Relaxed structures: C2/m NbTe2(20-1) on P6/mmm TaB2(0001)

3 cells of NbTe2(20-1) on 13 of TaB2(0001), with [132] along [7-5-20]; the film is strained by +0.7% and −1.1% in the plane and +0.2% along its normal. The learned potential PET-MAD placed the film on the substrate, for up to three pairs of terminations. DFT then relaxed up to 6 Å on each side of the interface, with the rest of the substrate held and the rest of the film rigid, and the same atoms of each slab alone.

The interface (104 B, 18 Nb, 52 Ta and 36 Te atoms), relaxed in r2SCAN+rVV10:
210
Lattice="-3.082 10.6763 0 -7.7049 -8.0072 0 0 0 38.4" pbc="T T F"
B -7.703 -6.23 6.978
B -7.704 -4.451 6.977
B -4.622 -4.451 6.977
B -6.162 -3.561 6.978
B -9.245 -1.782 6.977
B -6.163 -1.782 6.977
B -3.081 -1.782 6.977
B -7.703 -0.891 6.978
B -4.621 -0.891 6.978
B -1.539 -0.891 6.978
B -7.704 0.887 6.977
B -4.622 0.887 6.977
B -1.54 0.887 6.977
B -9.244 1.778 6.978
B -6.162 1.777 6.978
B -3.08 1.777 6.978
B -9.245 3.556 6.977
B -6.163 3.556 6.977
B -3.081 3.556 6.977
B -7.703 4.447 6.978
B -4.621 4.447 6.978
B -1.539 4.447 6.978
B -4.622 6.225 6.977
B -6.162 7.116 6.978
B -3.08 7.116 6.978
B -3.081 8.894 6.977
Ta -6.164 -5.34 8.606
Ta -7.705 -2.671 8.606
Ta -4.623 -2.671 8.606
Ta -9.246 -0.002 8.606
Ta -6.164 -0.002 8.606
Ta -3.082 -0.002 8.606
Ta -7.705 2.667 8.606
Ta -4.623 2.667 8.606
Ta -1.541 2.667 8.606
Ta -6.164 5.336 8.606
Ta -3.082 5.336 8.606
Ta -4.623 8.005 8.606
Ta -3.082 10.674 8.606
B -7.705 -6.228 10.242
B -7.706 -4.449 10.242
B -4.624 -4.449 10.242
B -6.164 -3.559 10.242
B -9.247 -1.779 10.242
B -6.165 -1.78 10.242
B -3.083 -1.779 10.242
B -7.705 -0.89 10.242
B -4.623 -0.89 10.242
B -1.541 -0.89 10.242
B -7.706 0.89 10.242
B -4.624 0.89 10.242
B -1.542 0.89 10.242
B -9.246 1.779 10.242
B -6.164 1.779 10.242
B -3.082 1.779 10.242
B -9.247 3.559 10.242
B -6.165 3.559 10.242
B -3.083 3.559 10.242
B -7.705 4.448 10.242
B -4.623 4.448 10.242
B -1.541 4.448 10.242
B -4.624 6.228 10.242
B -6.164 7.117 10.242
B -3.082 7.117 10.242
B -3.083 8.897 10.242
Ta -6.164 -5.338 11.883
Ta -7.705 -2.669 11.883
Ta -4.623 -2.669 11.883
Ta -9.246 0 11.883
Ta -6.164 0 11.883
Ta -3.082 0 11.883
Ta 0 0 11.883
Ta -7.705 2.669 11.883
Ta -4.623 2.669 11.883
Ta -1.541 2.669 11.883
Ta -6.164 5.338 11.883
Ta -3.082 5.338 11.883
Ta -4.623 8.007 11.883
B -7.705 -6.228 13.539
B -7.705 -4.448 13.539
B -4.623 -4.448 13.539
B -6.164 -3.559 13.539
B -9.246 -1.779 13.539
B -6.164 -1.779 13.539
B -3.082 -1.779 13.539
B -7.705 -0.89 13.539
B -4.623 -0.89 13.539
B -1.541 -0.89 13.539
B -7.705 0.89 13.539
B -4.623 0.89 13.539
B -1.541 0.89 13.539
B -9.246 1.779 13.539
B -6.164 1.779 13.539
B -3.082 1.779 13.539
B -9.246 3.559 13.539
B -6.164 3.559 13.539
B -3.082 3.559 13.539
B -7.705 4.448 13.539
B -4.623 4.448 13.539
B -1.541 4.448 13.539
B -4.623 6.228 13.539
B -6.164 7.117 13.539
B -3.082 7.117 13.539
B -3.082 8.897 13.539
Ta -6.168 -5.347 15.184
Ta -7.708 -2.664 15.177
Ta -4.625 -2.674 15.176
Ta -9.25 0.004 15.187
Ta -6.167 0.001 15.182
Ta -3.078 0.01 15.187
Ta -10.784 2.667 15.192
Ta -7.706 2.661 15.188
Ta -4.618 2.67 15.181
Ta -1.535 2.673 15.183
Ta -6.164 5.329 15.176
Ta -3.085 5.345 15.175
Ta -4.622 8.012 15.183
B -7.697 -4.451 16.838
B -4.627 -4.467 16.839
B -6.168 -3.558 16.826
B -6.173 -1.774 16.845
B -3.082 -1.764 16.832
B -4.624 -0.882 16.835
B -1.542 4.469 16.838
B -4.614 6.223 16.85
B -6.17 7.111 16.814
B -7.692 -6.233 16.887
B -9.259 -1.769 16.876
B -7.71 -0.893 16.856
B -1.537 -0.88 16.876
B -7.713 0.882 16.861
B -4.619 0.902 16.866
B -1.526 0.895 16.87
B -9.247 1.769 16.902
B -6.153 1.77 16.85
B -3.08 1.793 16.866
B -9.247 3.542 16.884
B -6.158 3.558 16.853
B -3.092 3.565 16.853
B -7.707 4.434 16.864
B -4.62 4.445 16.866
B -3.084 7.119 16.876
B -3.085 8.903 16.883
Ta -4.618 -2.664 18.303
Ta -1.544 2.709 18.344
Ta -4.648 7.992 18.347
Ta -6.159 -5.317 18.427
Ta -7.694 -2.701 18.362
Ta -6.185 -0.01 18.375
Ta -3.089 0.013 18.4
Ta -7.666 2.66 18.381
Ta -4.662 2.671 18.427
Ta -3.058 5.306 18.435
Ta -6.156 5.375 18.366
Ta -9.229 -0.013 18.459
Ta -0.006 0 18.519
Te -4.029 -1.384 20.724
Te -1.635 1.296 20.675
Te -8.882 3.527 20.689
Te -3.452 8.578 20.726
Te -6.812 -3.734 20.892
Te -7.593 -0.094 20.915
Te -6.212 5.915 21.047
Te -5.054 2.459 21.269
Te -2.649 5.034 21.25
Nb -7.707 -7.986 22.683
Nb -3.3 0.492 22.656
Nb -7.545 2.249 22.722
Nb -0.96 3.06 22.668
Nb -5.451 8.093 22.75
Nb -5.294 -5.452 22.783
Nb -5.69 -1.908 22.789
Nb -2.229 7.443 22.799
Nb -4.908 4.756 23.011
Te -8.149 -2.436 24.066
Te -5.728 0.407 24.17
Te -3.164 2.873 24.303
Te -4.447 -3.344 24.607
Te -7.233 -6.003 24.675
Te -1.942 -0.645 24.674
Te -9.229 1.293 24.669
Te -6.799 3.925 24.784
Te -3.984 6.641 24.76
Te -7.507 -0.471 27.517
Te -4.938 2.198 27.517
Te -2.37 4.867 27.517
Te -6.61 -3.905 27.586
Te -4.042 -1.236 27.586
Te -1.474 1.433 27.586
Te -8.57 3.126 28.078
Te -6.002 5.795 28.078
Te -3.433 8.464 28.078
Nb -9.269 -1.349 29.42
Nb -6.7 1.32 29.42
Nb -4.132 3.989 29.42
Nb -8.584 -4.577 29.506
Nb -6.016 -1.908 29.506
Nb -3.447 0.761 29.506
Nb -5.325 -5.141 29.565
Nb -2.757 -2.472 29.565
Nb -0.189 0.197 29.565
Te -9.102 1.062 30.941
Te -6.534 3.732 30.941
Te -3.966 6.401 30.941
Te -8.007 -2.559 31.432
Te -5.439 0.11 31.432
Te -2.871 2.779 31.432
Te -7.074 -6.026 31.48
Te -4.506 -3.357 31.48
Te -1.938 -0.688 31.48

The strained slab of C2/m NbTe2(20-1) alone (18 Nb and 36 Te atoms), relaxed in r2SCAN+rVV10:
54
Lattice="-3.082 10.6763 0 -7.7049 -8.0072 0 0 0 24" pbc="T T F"
Te -6.738 -3.853 6.636
Te -4.121 -1.132 6.641
Te -1.576 1.513 6.629
Te -8.888 3.352 6.678
Te -3.706 8.741 6.676
Te -6.336 6.086 6.783
Te -7.793 -0.236 7.235
Te -5.226 2.45 7.245
Te -2.667 5.107 7.239
Nb -5.921 -2.031 8.543
Nb -8.519 -4.696 8.588
Nb -3.341 0.684 8.586
Nb -5.355 -5.373 8.651
Nb -2.549 -2.459 8.652
Nb -0.104 0.092 8.659
Nb -7.638 2.169 8.741
Nb -2.478 7.534 8.74
Nb -5.065 4.87 8.764
Te -8.323 -2.269 10.059
Te -5.764 0.386 10.055
Te -3.202 3.076 10.081
Te -4.635 -3.267 10.486
Te -7.258 -5.915 10.602
Te -2.09 -0.541 10.602
Te -9.418 1.333 10.664
Te -6.866 3.986 10.652
Te -4.265 6.692 10.656
Te -6.759 -3.804 13.433
Te -4.19 -1.135 13.433
Te -7.655 -0.37 13.364
Te -1.622 1.534 13.433
Te -5.087 2.298 13.364
Te -2.519 4.968 13.364
Te -8.718 3.226 13.925
Te -6.15 5.895 13.925
Te -3.582 8.564 13.925
Nb -9.417 -1.249 15.268
Nb -6.849 1.42 15.268
Nb -4.281 4.089 15.268
Nb -5.474 -5.04 15.412
Nb -2.906 -2.371 15.412
Nb -6.164 -1.807 15.354
Nb -0.337 0.298 15.412
Nb -3.596 0.862 15.354
Nb -1.028 3.531 15.354
Te -9.251 1.163 16.789
Te -6.683 3.832 16.789
Te -4.114 6.501 16.789
Te -7.223 -5.926 17.327
Te -4.655 -3.257 17.327
Te -8.156 -2.459 17.279
Te -2.087 -0.588 17.327
Te -5.588 0.21 17.279
Te -3.019 2.88 17.279
